Relaxed structures from a DFT study of these cases:
- Mo(CO)6 adsorbed on a full inhibitor layer of HCOOH (bound by HCOOH → CHO2* + ½ H2; 7.2 per nm²) on bare Mo(110)
- the reaction [CHO2]* + Mo(CO)6 → [CHO2]Mo(CO)5* + CO at a full inhibitor layer of HCOOH (bound by HCOOH → CHO2* + ½ H2; 7.2 per nm²) on bare Mo(110)
- the reaction Mo(CO)6 → Mo(CO)5* + CO* at a full inhibitor layer of HCOOH (bound by HCOOH → CHO2* + ½ H2; 7.2 per nm²) on bare Mo(110)
- Mo(CO)6 adsorbed on a full inhibitor layer of HCOOH (bound by HCOOH → CHO2* + ½ H2; 7.2 per nm²), less one molecule per cell, on bare Mo(110)
- the reaction [CHO2]* + Mo(CO)6 → [CHO2]Mo(CO)5* + CO at a full inhibitor layer of HCOOH (bound by HCOOH → CHO2* + ½ H2; 7.2 per nm²), less one molecule per cell, on bare Mo(110)
- the reaction Mo(CO)6 → Mo(CO)5* + CO* at a full inhibitor layer of HCOOH (bound by HCOOH → CHO2* + ½ H2; 7.2 per nm²), less one molecule per cell, on bare Mo(110)

They can include metastable forms and reference structures, such as a clean host or a free molecule. Learned potentials proposed many of the starting structures, and made any amorphous part.

A slab (C17H11Mo89O28), relaxed in r2SCAN+rVV10 with the first 44 atoms held:
145
Lattice="12.9631 0 0 -6.1003 11.8623 0 0 0 30" pbc="T T F"
Mo 6.482 0 6
Mo 9.15 0.539 6
Mo 11.819 1.078 6
Mo 1.525 1.618 6
Mo 4.194 2.157 6
Mo 6.863 2.696 6
Mo 9.532 3.235 6
Mo -0.762 3.774 6
Mo 1.906 4.314 6
Mo 4.575 4.853 6
Mo 7.244 5.392 6
Mo -3.05 5.931 6
Mo -0.381 6.47 6
Mo 2.288 7.01 6
Mo 4.957 7.549 6
Mo 7.625 8.088 6
Mo -2.669 8.627 6
Mo 0 9.166 6
Mo 2.669 9.706 6
Mo 5.338 10.245 6
Mo -4.957 10.784 6
Mo -2.288 11.323 6
Mo 0 0 8.223
Mo 2.669 0.539 8.223
Mo 5.338 1.078 8.223
Mo 8.007 1.618 8.223
Mo 10.676 2.157 8.223
Mo 0.381 2.696 8.223
Mo 3.05 3.235 8.223
Mo 5.719 3.774 8.223
Mo 8.388 4.314 8.223
Mo -1.906 4.853 8.223
Mo 0.763 5.392 8.223
Mo 3.431 5.931 8.223
Mo 6.1 6.47 8.223
Mo 8.769 7.01 8.223
Mo -1.525 7.549 8.223
Mo 1.144 8.088 8.223
Mo 3.813 8.627 8.223
Mo 6.482 9.166 8.223
Mo -3.813 9.706 8.223
Mo -1.144 10.245 8.223
Mo 1.525 10.784 8.223
Mo 4.194 11.323 8.223
Mo 11.819 1.08 10.43
Mo 4.197 2.153 10.447
Mo 6.853 2.693 10.446
Mo 9.537 3.228 10.448
Mo 1.907 4.311 10.445
Mo 4.574 4.86 10.444
Mo 7.249 5.383 10.443
Mo 9.909 5.928 10.446
Mo -0.376 6.474 10.447
Mo 2.282 7.018 10.445
Mo 4.957 7.541 10.443
Mo 7.625 8.091 10.444
Mo -0.005 9.173 10.449
Mo 2.678 9.708 10.448
Mo 5.334 10.249 10.447
Mo -2.287 11.322 10.43
Mo 9.147 0.545 10.451
Mo 1.527 1.617 10.463
Mo -0.766 3.779 10.452
Mo -2.665 8.624 10.451
Mo -4.959 10.785 10.463
Mo 0.385 11.855 10.452
Mo -0.004 0.007 12.644
Mo 2.672 0.533 12.644
Mo 5.273 1.074 12.625
Mo 8.045 1.609 12.634
Mo 10.677 2.154 12.648
Mo 0.394 2.706 12.621
Mo 3.028 3.274 12.617
Mo 5.727 3.752 12.633
Mo 8.351 4.289 12.617
Mo -1.871 4.852 12.63
Mo 0.751 5.437 12.632
Mo 3.448 5.934 12.623
Mo 6.084 6.467 12.62
Mo 8.781 6.967 12.624
Mo -1.562 7.55 12.629
Mo 1.181 8.112 12.626
Mo 3.805 8.649 12.633
Mo 6.504 9.127 12.615
Mo -3.826 9.697 12.621
Mo 1.486 10.792 12.637
Mo 4.259 11.328 12.625
Mo -1.146 10.247 12.65
O 0.234 0.084 14.726
O 2.435 0.457 14.726
O 5.251 1.294 14.717
O 8.021 1.369 14.716
O 10.789 2.406 14.72
O 0.619 2.921 14.709
O 2.815 3.294 14.714
O 5.598 3.499 14.715
O 8.33 4.484 14.711
O -1.87 4.621 14.725
O 0.874 5.709 14.713
O 3.665 6.051 14.713
O 5.872 6.355 14.712
O 8.652 6.695 14.704
O -1.57 7.779 14.718
O 1.195 7.916 14.722
O 3.939 8.901 14.711
O 6.715 9.109 14.712
O -4.052 9.482 14.708
O -1.259 9.992 14.717
O 1.512 11.036 14.722
O 4.283 11.106 14.718
C 1.334 0.27 15.307
C 7.817 0.273 15.3
C 5.394 2.402 15.296
C 1.706 3.178 15.291
C 10.971 3.506 15.298
C 8.453 5.597 15.281
C 4.767 6.207 15.296
C 1.062 6.807 15.298
C -1.436 8.89 15.297
C 7.823 9.228 15.291
C 4.144 9.997 15.294
H 1.334 0.27 16.405
H 7.816 0.279 16.396
H 5.342 2.411 16.391
H 1.682 3.296 16.381
H 11.021 3.492 16.395
H 8.389 5.611 16.374
H 4.767 6.217 16.392
H 1.106 6.794 16.393
H -1.468 8.896 16.393
H 7.843 9.116 16.381
H 4.2 9.984 16.389
O -1.654 6.26 17.518
O 8.083 2.832 17.559
C 8.43 3.69 18.224
C -2.486 5.872 18.194
O 6.873 7.188 18.21
C 7.643 6.478 18.668
Mo 9.023 5.203 19.498
C 10.405 3.927 20.324
O 11.175 3.218 20.778
C 7.611 4.564 20.84
C -3.378 6.678 20.807
O -3.069 7.5 21.536
O 6.824 4.213 21.589

A slab (C17H11Mo89O28), relaxed in r2SCAN+rVV10 with the first 44 atoms held:
145
Lattice="12.9631 0 0 -6.1003 11.8623 0 0 0 30" pbc="T T F"
Mo 6.482 0 6
Mo 9.15 0.539 6
Mo 11.819 1.078 6
Mo 1.525 1.618 6
Mo 4.194 2.157 6
Mo 6.863 2.696 6
Mo 9.532 3.235 6
Mo -0.762 3.774 6
Mo 1.906 4.314 6
Mo 4.575 4.853 6
Mo 7.244 5.392 6
Mo -3.05 5.931 6
Mo -0.381 6.47 6
Mo 2.288 7.01 6
Mo 4.957 7.549 6
Mo 7.625 8.088 6
Mo -2.669 8.627 6
Mo 0 9.166 6
Mo 2.669 9.706 6
Mo 5.338 10.245 6
Mo -4.957 10.784 6
Mo -2.288 11.323 6
Mo 0 0 8.223
Mo 2.669 0.539 8.223
Mo 5.338 1.078 8.223
Mo 8.007 1.618 8.223
Mo 10.676 2.157 8.223
Mo 0.381 2.696 8.223
Mo 3.05 3.235 8.223
Mo 5.719 3.774 8.223
Mo 8.388 4.314 8.223
Mo -1.906 4.853 8.223
Mo 0.763 5.392 8.223
Mo 3.431 5.931 8.223
Mo 6.1 6.47 8.223
Mo 8.769 7.01 8.223
Mo -1.525 7.549 8.223
Mo 1.144 8.088 8.223
Mo 3.813 8.627 8.223
Mo 6.482 9.166 8.223
Mo -3.813 9.706 8.223
Mo -1.144 10.245 8.223
Mo 1.525 10.784 8.223
Mo 4.194 11.323 8.223
Mo 11.818 1.079 10.429
Mo 4.197 2.153 10.447
Mo 6.853 2.694 10.448
Mo 9.536 3.229 10.449
Mo 1.907 4.311 10.444
Mo 4.575 4.86 10.445
Mo 7.249 5.383 10.446
Mo 9.908 5.928 10.447
Mo -0.376 6.473 10.447
Mo 2.282 7.018 10.445
Mo 4.958 7.541 10.444
Mo 7.625 8.091 10.444
Mo -0.005 9.172 10.449
Mo 2.678 9.708 10.447
Mo 5.334 10.249 10.446
Mo -2.287 11.322 10.428
Mo 9.147 0.546 10.451
Mo 1.527 1.617 10.462
Mo -0.766 3.778 10.451
Mo -2.665 8.623 10.451
Mo -4.959 10.785 10.462
Mo 0.385 11.855 10.45
Mo -0.004 0.007 12.642
Mo 2.673 0.534 12.641
Mo 5.272 1.071 12.62
Mo 8.046 1.61 12.633
Mo 10.675 2.155 12.648
Mo 0.392 2.704 12.618
Mo 3.028 3.275 12.617
Mo 5.727 3.751 12.639
Mo 8.348 4.29 12.625
Mo -1.869 4.853 12.63
Mo 0.75 5.436 12.629
Mo 3.447 5.933 12.619
Mo 6.084 6.466 12.622
Mo 8.781 6.967 12.626
Mo -1.562 7.549 12.63
Mo 1.183 8.112 12.625
Mo 3.805 8.65 12.631
Mo 6.505 9.127 12.616
Mo -3.824 9.699 12.618
Mo -1.143 10.247 12.648
Mo 1.487 10.791 12.634
Mo 4.26 11.33 12.623
O 0.236 0.084 14.723
O 2.436 0.461 14.722
O 5.247 1.281 14.711
O 8.017 1.364 14.714
O 10.785 2.408 14.716
O 0.614 2.916 14.699
O 2.808 3.295 14.713
O 5.596 3.489 14.73
O 8.337 4.496 14.723
O -1.867 4.62 14.722
O 0.876 5.705 14.708
O 3.658 6.061 14.708
O 5.867 6.365 14.718
O 8.666 6.704 14.709
O -1.565 7.782 14.721
O 1.201 7.912 14.721
O 3.944 8.904 14.711
O 6.723 9.114 14.711
O -4.046 9.494 14.7
O -1.256 9.995 14.715
O 1.518 11.03 14.72
O 4.287 11.109 14.716
C 1.336 0.274 15.304
C 7.821 0.267 15.297
C 5.389 2.385 15.296
C 1.698 3.175 15.288
C 10.965 3.507 15.298
C 8.492 5.604 15.293
C 4.756 6.239 15.292
C 1.07 6.801 15.295
C -1.435 8.895 15.297
C 7.83 9.243 15.288
C 4.151 10 15.293
H 1.336 0.275 16.402
H 7.83 0.27 16.394
H 5.33 2.378 16.391
H 1.67 3.29 16.376
H 11.001 3.496 16.394
H 8.487 5.617 16.39
H 4.741 6.293 16.386
H 1.121 6.785 16.39
H -1.474 8.906 16.392
H 7.854 9.143 16.378
H 4.212 9.987 16.388
O 8.174 2.901 17.372
O 3.608 4.127 17.79
O 6.815 7.376 17.921
C 7.492 3.523 18.04
C 4.605 4.28 18.327
C 6.652 6.362 18.421
Mo 6.336 4.579 19.392
C 6.001 2.82 20.398
C 8.028 4.899 20.511
C 5.243 5.573 20.811
O 5.813 1.841 20.953
O 8.961 5.083 21.142
O 4.637 6.122 21.608

A slab (C17H11Mo89O28), relaxed in r2SCAN+rVV10 with the first 44 atoms held:
145
Lattice="12.9631 0 0 -6.1003 11.8623 0 0 0 30" pbc="T T F"
Mo 6.482 0 6
Mo 9.15 0.539 6
Mo 11.819 1.078 6
Mo 1.525 1.618 6
Mo 4.194 2.157 6
Mo 6.863 2.696 6
Mo 9.532 3.235 6
Mo -0.762 3.774 6
Mo 1.906 4.314 6
Mo 4.575 4.853 6
Mo 7.244 5.392 6
Mo -3.05 5.931 6
Mo -0.381 6.47 6
Mo 2.288 7.01 6
Mo 4.957 7.549 6
Mo 7.625 8.088 6
Mo -2.669 8.627 6
Mo 0 9.166 6
Mo 2.669 9.706 6
Mo 5.338 10.245 6
Mo -4.957 10.784 6
Mo -2.288 11.323 6
Mo 0 0 8.223
Mo 2.669 0.539 8.223
Mo 5.338 1.078 8.223
Mo 8.007 1.618 8.223
Mo 10.676 2.157 8.223
Mo 0.381 2.696 8.223
Mo 3.05 3.235 8.223
Mo 5.719 3.774 8.223
Mo 8.388 4.314 8.223
Mo -1.906 4.853 8.223
Mo 0.763 5.392 8.223
Mo 3.431 5.931 8.223
Mo 6.1 6.47 8.223
Mo 8.769 7.01 8.223
Mo -1.525 7.549 8.223
Mo 1.144 8.088 8.223
Mo 3.813 8.627 8.223
Mo 6.482 9.166 8.223
Mo -3.813 9.706 8.223
Mo -1.144 10.245 8.223
Mo 1.525 10.784 8.223
Mo 4.194 11.323 8.223
Mo 9.141 0.553 10.449
Mo 11.815 1.082 10.425
Mo -0.775 3.778 10.444
Mo 1.898 4.287 10.423
Mo 9.9 5.935 10.447
Mo -0.366 6.469 10.439
Mo 4.955 7.564 10.436
Mo 7.637 8.123 10.425
Mo -2.655 8.629 10.44
Mo 0.007 9.172 10.443
Mo -2.292 11.313 10.416
Mo 0.389 11.848 10.447
Mo 1.526 1.615 10.458
Mo 4.199 2.148 10.451
Mo 6.844 2.693 10.455
Mo 9.525 3.236 10.462
Mo 4.573 4.846 10.457
Mo 7.236 5.376 10.465
Mo 2.308 7.016 10.472
Mo 2.69 9.707 10.459
Mo 5.325 10.245 10.456
Mo -4.959 10.785 10.461
Mo 3.362 5.881 12.545
Mo 6.154 6.541 12.492
Mo 0.003 0.009 12.648
Mo 2.661 0.533 12.638
Mo 5.289 0.986 12.59
Mo 8.017 1.637 12.641
Mo 0.378 2.707 12.602
Mo -1.853 4.857 12.612
Mo 0.766 5.423 12.633
Mo 8.822 7.001 12.616
Mo -1.534 7.544 12.621
Mo 1.17 8.133 12.609
Mo 6.502 9.176 12.64
Mo -3.816 9.693 12.626
Mo 1.513 10.77 12.639
Mo 4.229 11.368 12.586
Mo 10.668 2.182 12.659
Mo 3.022 3.265 12.651
Mo 8.353 4.279 12.678
Mo -1.144 10.222 12.653
Mo 5.681 3.707 12.838
Mo 3.858 8.652 12.83
C 6.19 5.139 14.078
O 3.784 6.905 14.302
O 0.24 0.089 14.724
O 2.434 0.471 14.715
O 5.203 0.86 14.667
O 7.967 1.389 14.712
O 10.8 2.476 14.699
O 0.553 2.922 14.684
O 2.74 3.284 14.717
O 8.628 4.525 14.749
O -1.719 4.661 14.699
O 0.939 5.734 14.701
O 8.82 6.741 14.686
O -1.537 7.734 14.711
O 1.182 7.948 14.716
O 6.728 9.085 14.731
O -4.047 9.498 14.711
O -1.251 9.943 14.704
O 1.551 11.043 14.71
O 4.344 11.501 14.68
O 3.949 9.323 14.839
O 5.367 3.062 14.916
O 6.28 5.953 14.958
C 1.34 0.285 15.308
C 7.797 0.287 15.295
C 1.626 3.204 15.285
C 11.059 3.559 15.283
C 8.752 5.644 15.307
C 1.052 6.839 15.295
C -1.419 8.846 15.292
C 7.842 9.21 15.304
C 4.194 10.445 15.341
C 5.206 1.912 15.364
C 4.029 6.723 15.561
H 4.521 7.564 16.05
O 3.695 5.698 16.161
H 1.345 0.296 16.404
H 7.778 0.291 16.391
H 5.07 1.795 16.445
H 1.581 3.374 16.363
H 11.115 3.542 16.377
H 8.812 5.671 16.399
H 1.046 6.826 16.39
H -1.458 8.858 16.387
H 7.875 9.072 16.391
H 4.273 10.507 16.434
O 7.108 3.807 17.457
C 6.108 4.331 17.658
C 3.468 3.405 18.227
O 3.019 2.347 18.282
Mo 4.368 5.232 18.255
C 5.415 6.98 18.402
O 6.06 7.922 18.53
C 2.672 6.111 18.984
O 1.733 6.589 19.436
C 4.911 4.831 20.1
O 5.235 4.607 21.183

A slab (C16H11Mo89O27), relaxed in r2SCAN+rVV10 with the first 44 atoms held:
143
Lattice="12.9631 0 0 -6.1003 11.8623 0 0 0 30" pbc="T T F"
Mo 6.482 0 6
Mo 9.15 0.539 6
Mo 11.819 1.078 6
Mo 1.525 1.618 6
Mo 4.194 2.157 6
Mo 6.863 2.696 6
Mo 9.532 3.235 6
Mo -0.762 3.774 6
Mo 1.906 4.314 6
Mo 4.575 4.853 6
Mo 7.244 5.392 6
Mo -3.05 5.931 6
Mo -0.381 6.47 6
Mo 2.288 7.01 6
Mo 4.957 7.549 6
Mo 7.625 8.088 6
Mo -2.669 8.627 6
Mo 0 9.166 6
Mo 2.669 9.706 6
Mo 5.338 10.245 6
Mo -4.957 10.784 6
Mo -2.288 11.323 6
Mo 0 0 8.223
Mo 2.669 0.539 8.223
Mo 5.338 1.078 8.223
Mo 8.007 1.618 8.223
Mo 10.676 2.157 8.223
Mo 0.381 2.696 8.223
Mo 3.05 3.235 8.223
Mo 5.719 3.774 8.223
Mo 8.388 4.314 8.223
Mo -1.906 4.853 8.223
Mo 0.763 5.392 8.223
Mo 3.431 5.931 8.223
Mo 6.1 6.47 8.223
Mo 8.769 7.01 8.223
Mo -1.525 7.549 8.223
Mo 1.144 8.088 8.223
Mo 3.813 8.627 8.223
Mo 6.482 9.166 8.223
Mo -3.813 9.706 8.223
Mo -1.144 10.245 8.223
Mo 1.525 10.784 8.223
Mo 4.194 11.323 8.223
Mo 6.495 0.009 10.438
Mo 11.82 1.08 10.43
Mo 1.904 4.311 10.447
Mo 4.573 4.859 10.444
Mo 7.247 5.383 10.447
Mo 9.9 5.917 10.439
Mo 2.281 7.019 10.446
Mo 4.955 7.542 10.444
Mo 7.621 8.083 10.443
Mo 0.003 9.184 10.449
Mo 2.682 9.716 10.443
Mo 5.337 10.249 10.448
Mo -2.282 11.322 10.436
Mo 9.151 0.548 10.454
Mo 1.53 1.615 10.466
Mo 4.198 2.151 10.451
Mo 6.853 2.694 10.453
Mo 9.539 3.229 10.456
Mo -0.767 3.78 10.456
Mo -0.383 6.473 10.457
Mo -2.673 8.607 10.454
Mo -4.958 10.782 10.467
Mo -0.003 0.014 12.646
Mo 5.27 1.051 12.641
Mo 8.047 1.604 12.645
Mo 0.393 2.701 12.624
Mo 3.027 3.276 12.622
Mo 5.728 3.75 12.637
Mo 8.349 4.291 12.63
Mo 0.748 5.438 12.638
Mo 3.445 5.927 12.624
Mo 6.078 6.465 12.623
Mo 8.783 6.961 12.643
Mo -1.593 7.54 12.58
Mo 1.205 8.112 12.61
Mo 3.802 8.652 12.635
Mo 6.505 9.124 12.624
Mo -3.858 9.695 12.613
Mo -1.104 10.268 12.571
Mo 1.48 10.799 12.639
Mo 4.26 11.331 12.631
Mo 2.675 0.529 12.656
Mo 10.674 2.155 12.655
Mo -1.864 4.88 12.652
O -1.395 8.964 14.237
O 0.232 0.088 14.725
O 2.433 0.448 14.735
O 5.245 1.289 14.734
O 8.02 1.339 14.726
O 10.787 2.411 14.713
O 0.615 2.922 14.704
O 2.809 3.292 14.715
O 5.59 3.491 14.712
O 8.329 4.49 14.716
O -1.866 4.619 14.732
O 0.868 5.705 14.714
O 3.659 6.049 14.71
O 5.864 6.354 14.707
O 8.664 6.694 14.719
O 1.134 7.917 14.708
O 3.928 8.897 14.71
O 6.717 9.11 14.719
O -4.056 9.495 14.709
O 1.449 11.018 14.736
O 4.252 11.103 14.718
C 1.329 0.267 15.316
C 7.789 0.251 15.314
C 5.384 2.403 15.307
C 1.699 3.181 15.295
C 10.97 3.504 15.308
C 8.462 5.595 15.304
C 4.762 6.205 15.296
C 1.032 6.81 15.296
C 7.824 9.229 15.3
C 4.113 9.994 15.3
C -1.502 8.998 15.517
H -1.471 10.003 15.96
O -1.613 7.973 16.191
H 1.327 0.264 16.413
H 7.792 0.254 16.41
H 5.328 2.423 16.401
H 1.669 3.306 16.382
H 11.016 3.488 16.401
H 8.404 5.603 16.396
H 4.763 6.213 16.391
H 1.08 6.807 16.39
H 7.853 9.107 16.389
H 4.148 9.983 16.394
O -0.516 4.908 18.221
C -0.909 5.984 18.283
Mo -1.618 7.9 18.428
C -3.532 7.209 18.494
C 0.283 8.667 18.455
O 1.34 9.109 18.506
O 8.346 6.844 18.596
C -2.38 9.786 18.572
O -2.838 10.834 18.673
C -1.558 7.771 20.392
O -1.522 7.704 21.542

A slab (C16H10Mo89O26), relaxed in r2SCAN+rVV10 with the first 44 atoms held:
141
Lattice="12.9631 0 0 -6.1003 11.8623 0 0 0 27.5" pbc="T T F"
Mo 6.482 0 6
Mo 9.15 0.539 6
Mo 11.819 1.078 6
Mo 1.525 1.618 6
Mo 4.194 2.157 6
Mo 6.863 2.696 6
Mo 9.532 3.235 6
Mo -0.762 3.774 6
Mo 1.906 4.314 6
Mo 4.575 4.853 6
Mo 7.244 5.392 6
Mo -3.05 5.931 6
Mo -0.381 6.47 6
Mo 2.288 7.01 6
Mo 4.957 7.549 6
Mo 7.625 8.088 6
Mo -2.669 8.627 6
Mo 0 9.166 6
Mo 2.669 9.706 6
Mo 5.338 10.245 6
Mo -4.957 10.784 6
Mo -2.288 11.323 6
Mo 0 0 8.223
Mo 2.669 0.539 8.223
Mo 5.338 1.078 8.223
Mo 8.007 1.618 8.223
Mo 10.676 2.157 8.223
Mo 0.381 2.696 8.223
Mo 3.05 3.235 8.223
Mo 5.719 3.774 8.223
Mo 8.388 4.314 8.223
Mo -1.906 4.853 8.223
Mo 0.763 5.392 8.223
Mo 3.431 5.931 8.223
Mo 6.1 6.47 8.223
Mo 8.769 7.01 8.223
Mo -1.525 7.549 8.223
Mo 1.144 8.088 8.223
Mo 3.813 8.627 8.223
Mo 6.482 9.166 8.223
Mo -3.813 9.706 8.223
Mo -1.144 10.245 8.223
Mo 1.525 10.784 8.223
Mo 4.194 11.323 8.223
Mo 11.822 1.075 10.445
Mo 1.537 1.622 10.45
Mo 4.216 2.173 10.436
Mo 1.908 4.313 10.444
Mo 4.577 4.862 10.446
Mo 7.253 5.384 10.449
Mo 9.91 5.926 10.449
Mo -0.378 6.473 10.45
Mo 2.279 7.017 10.448
Mo 4.959 7.542 10.448
Mo 2.675 9.705 10.448
Mo -4.975 10.766 10.441
Mo -2.299 11.329 10.442
Mo 9.147 0.542 10.457
Mo 6.861 2.695 10.452
Mo 9.54 3.225 10.453
Mo -0.763 3.774 10.457
Mo 7.624 8.092 10.455
Mo -2.669 8.626 10.457
Mo -0.013 9.176 10.452
Mo 5.326 10.243 10.454
Mo 0.385 11.858 10.453
Mo 2.671 0.525 12.516
Mo -0.001 0.026 12.593
Mo 5.278 1.079 12.618
Mo 8.048 1.608 12.647
Mo 0.416 2.698 12.628
Mo 3.038 3.255 12.611
Mo 5.736 3.749 12.642
Mo 8.353 4.295 12.632
Mo -1.867 4.846 12.634
Mo 0.75 5.425 12.638
Mo 3.452 5.919 12.625
Mo 6.079 6.469 12.627
Mo 8.783 6.974 12.632
Mo -1.568 7.555 12.635
Mo 1.178 8.102 12.63
Mo 3.803 8.646 12.631
Mo 6.502 9.138 12.637
Mo -3.843 9.731 12.639
Mo 1.479 10.786 12.631
Mo 4.234 11.315 12.637
Mo 10.675 2.149 12.652
Mo -1.154 10.253 12.658
O 5.192 1.28 14.723
O 7.973 1.346 14.73
O 10.793 2.388 14.738
O 0.624 2.86 14.738
O 2.836 3.118 14.707
O 5.598 3.476 14.718
O 8.332 4.513 14.727
O -1.875 4.605 14.726
O 0.879 5.679 14.717
O 3.663 6.006 14.72
O 5.863 6.358 14.718
O 8.65 6.722 14.714
O -1.575 7.784 14.728
O 1.19 7.889 14.725
O 3.9 8.876 14.718
O 6.735 9.155 14.748
O -4.039 9.581 14.735
O -1.264 9.995 14.723
O 1.457 11.014 14.715
O 4.214 11.087 14.746
O -0.013 0.163 14.803
C 7.726 0.252 15.303
C 5.365 2.387 15.301
C 1.731 3.05 15.303
C 10.949 3.5 15.31
C 8.458 5.625 15.301
C 4.763 6.184 15.303
C 1.063 6.779 15.302
C -1.44 8.895 15.306
C 7.852 9.268 15.316
C 4.037 9.974 15.31
C 12.81 0.243 15.944
H 7.65 0.257 16.394
H 5.311 2.4 16.396
H 1.744 3.155 16.392
H 10.955 3.506 16.406
H 8.403 5.641 16.396
H 4.764 6.189 16.399
H 1.109 6.765 16.397
H -1.473 8.907 16.402
H 7.899 9.097 16.397
H 3.991 9.962 16.406
C 10.66 0.754 17.83
O 9.562 1.057 17.759
Mo 12.654 0.29 17.996
C 0.018 2.309 18.144
C 6.121 10.147 18.077
O -3.269 11.543 18.076
C -4.389 11.76 18.066
O 5.868 9.038 18.192
O 0.149 3.432 18.313
C 12.535 0.276 20.04
O 12.467 0.263 21.181

A slab (C16H10Mo89O26), relaxed in r2SCAN+rVV10 with the first 44 atoms held:
141
Lattice="12.9631 0 0 -6.1003 11.8623 0 0 0 27.5" pbc="T T F"
Mo 6.482 0 6
Mo 9.15 0.539 6
Mo 11.819 1.078 6
Mo 1.525 1.618 6
Mo 4.194 2.157 6
Mo 6.863 2.696 6
Mo 9.532 3.235 6
Mo -0.762 3.774 6
Mo 1.906 4.314 6
Mo 4.575 4.853 6
Mo 7.244 5.392 6
Mo -3.05 5.931 6
Mo -0.381 6.47 6
Mo 2.288 7.01 6
Mo 4.957 7.549 6
Mo 7.625 8.088 6
Mo -2.669 8.627 6
Mo 0 9.166 6
Mo 2.669 9.706 6
Mo 5.338 10.245 6
Mo -4.957 10.784 6
Mo -2.288 11.323 6
Mo 0 0 8.223
Mo 2.669 0.539 8.223
Mo 5.338 1.078 8.223
Mo 8.007 1.618 8.223
Mo 10.676 2.157 8.223
Mo 0.381 2.696 8.223
Mo 3.05 3.235 8.223
Mo 5.719 3.774 8.223
Mo 8.388 4.314 8.223
Mo -1.906 4.853 8.223
Mo 0.763 5.392 8.223
Mo 3.431 5.931 8.223
Mo 6.1 6.47 8.223
Mo 8.769 7.01 8.223
Mo -1.525 7.549 8.223
Mo 1.144 8.088 8.223
Mo 3.813 8.627 8.223
Mo 6.482 9.166 8.223
Mo -3.813 9.706 8.223
Mo -1.144 10.245 8.223
Mo 1.525 10.784 8.223
Mo 4.194 11.323 8.223
Mo 11.822 1.075 10.445
Mo 1.536 1.622 10.449
Mo 4.216 2.173 10.435
Mo 1.908 4.313 10.443
Mo 4.577 4.862 10.446
Mo 7.253 5.384 10.448
Mo 9.91 5.927 10.449
Mo -0.378 6.473 10.449
Mo 2.279 7.017 10.448
Mo 4.959 7.542 10.448
Mo 2.675 9.705 10.447
Mo -4.975 10.766 10.44
Mo -2.299 11.329 10.442
Mo 9.147 0.542 10.457
Mo 6.861 2.695 10.451
Mo 9.54 3.225 10.453
Mo -0.763 3.774 10.456
Mo 7.624 8.091 10.455
Mo -2.669 8.626 10.456
Mo -0.013 9.176 10.452
Mo 5.326 10.244 10.454
Mo 0.385 11.857 10.452
Mo 2.671 0.526 12.516
Mo 0 0.026 12.594
Mo 5.279 1.078 12.618
Mo 8.047 1.609 12.646
Mo 0.416 2.699 12.628
Mo 3.039 3.255 12.61
Mo 5.736 3.75 12.641
Mo 8.353 4.295 12.632
Mo -1.866 4.847 12.633
Mo 0.75 5.423 12.636
Mo 3.451 5.92 12.625
Mo 6.079 6.469 12.626
Mo 8.782 6.975 12.631
Mo -1.569 7.554 12.635
Mo 1.178 8.102 12.63
Mo 3.804 8.646 12.631
Mo 6.501 9.138 12.637
Mo -3.842 9.73 12.637
Mo 1.481 10.785 12.631
Mo 4.233 11.316 12.637
Mo 10.674 2.148 12.651
Mo -1.154 10.254 12.657
O 5.192 1.281 14.723
O 7.974 1.347 14.729
O 10.791 2.389 14.736
O 0.625 2.856 14.738
O 2.837 3.119 14.706
O 5.6 3.477 14.717
O 8.332 4.514 14.727
O -1.876 4.605 14.725
O 0.879 5.675 14.715
O 3.663 6.007 14.72
O 5.863 6.359 14.717
O 8.65 6.723 14.713
O -1.575 7.786 14.728
O 1.188 7.885 14.725
O 3.901 8.876 14.717
O 6.736 9.158 14.747
O -4.039 9.583 14.733
O -1.261 9.996 14.721
O 1.46 11.015 14.715
O 4.217 11.087 14.747
O -0.017 0.165 14.807
C 7.729 0.253 15.302
C 5.366 2.388 15.3
C 1.732 3.047 15.303
C 10.944 3.5 15.308
C 8.458 5.626 15.3
C 4.764 6.186 15.302
C 1.061 6.774 15.301
C -1.439 8.897 15.305
C 7.853 9.272 15.315
C 4.044 9.972 15.31
C 12.807 0.254 15.947
H 7.654 0.258 16.393
H 5.312 2.401 16.395
H 1.747 3.147 16.392
H 10.943 3.507 16.404
H 8.403 5.642 16.395
H 4.765 6.191 16.398
H 1.106 6.76 16.396
H -1.472 8.908 16.401
H 7.899 9.103 16.396
H 4.01 9.958 16.406
O 9.558 0.996 17.804
C 10.666 0.726 17.861
Mo 12.673 0.314 18
O -3.232 11.66 18.032
C -4.36 11.836 18.04
C -0.011 2.341 18.124
C 6.171 10.165 18.099
O 5.925 9.056 18.225
O 0.092 3.469 18.28
C 12.591 0.312 20.047
O 12.553 0.303 21.19
